Relaxed crystal structures

CaRhIn4 (Pmma), relaxed in r2SCAN:
{"group": "Pmma", "cell": {"a": 8.681, "b": 4.263, "c": 7.468}, "sites": [["Ca", "2e", 0.25, 0, 0.3992], ["Rh", "2e", 0.25, 0, 0.8073], ["In", "2a", 0, 0, 0], ["In", "2f", 0.25, 0.5, 0.0655], ["In", "4j", 0.0654, 0.5, 0.6863]]}

Ca5Rh (Pnma), relaxed in r2SCAN:
{"group": "Pnma", "cell": {"a": 7.571, "b": 16.056, "c": 6.785}, "sites": [["Ca", "4c", 0.0887, 0.25, 0.1565], ["Ca", "8d", 0.0363, 0.6463, 0.3221], ["Ca", "8d", 0.1937, 0.5639, 0.8535], ["Rh", "4c", 0.2574, 0.25, 0.5338]]}

Rh5In7 (I4mm), relaxed in r2SCAN:
{"group": "I4mm", "cell": {"a": 8.684, "c": 6.264}, "sites": [["Rh", "2a", 0, 0, 0], ["Rh", "8d", 0.2399, 0, 0.2831], ["In", "2a", 0, 0, 0.5814], ["In", "4b", 0, 0.5, 0.0425], ["In", "8c", 0.217, 0.217, 0.9574]]}

Ca5In3 (I4/mcm), relaxed in r2SCAN:
{"group": "I4/mcm", "cell": {"a": 8.395, "c": 14.949}, "sites": [["Ca", "4c", 0, 0, 0], ["Ca", "16l", 0.1738, 0.6738, 0.1449], ["In", "4a", 0, 0, 0.25], ["In", "8h", 0.3795, 0.8795, 0]]}

Ca5RhIn2 (I4/mcm), relaxed in r2SCAN:
{"group": "I4/mcm", "cell": {"a": 7.764, "c": 15.873}, "sites": [["Ca", "4c", 0, 0, 0], ["Ca", "16l", 0.1766, 0.6766, 0.1563], ["Rh", "4a", 0, 0, 0.25], ["In", "8h", 0.3738, 0.8738, 0]]}

CaIn (I4/mmm), relaxed in r2SCAN:
{"group": "I4/mmm", "cell": {"a": 7.361, "c": 8.34}, "sites": [["Ca", "4d", 0, 0.5, 0.25], ["Ca", "4e", 0, 0, 0.2078], ["In", "8h", 0.2822, 0.2822, 0]]}

RhIn2 (P4/mmm), relaxed in r2SCAN:
{"group": "P4/mmm", "cell": {"a": 4.588, "c": 3.008}, "sites": [["Rh", "1a", 0, 0, 0], ["In", "2e", 0, 0.5, 0.5]]}

RhSn2 (I4/mcm), no spin, relaxed in r2SCAN:
{"group": "I4/mcm", "cell": {"a": 6.435, "c": 5.71}, "sites": [["Rh", "4a", 0, 0, 0.25], ["Sn", "8h", 0.1623, 0.6623, 0]]}
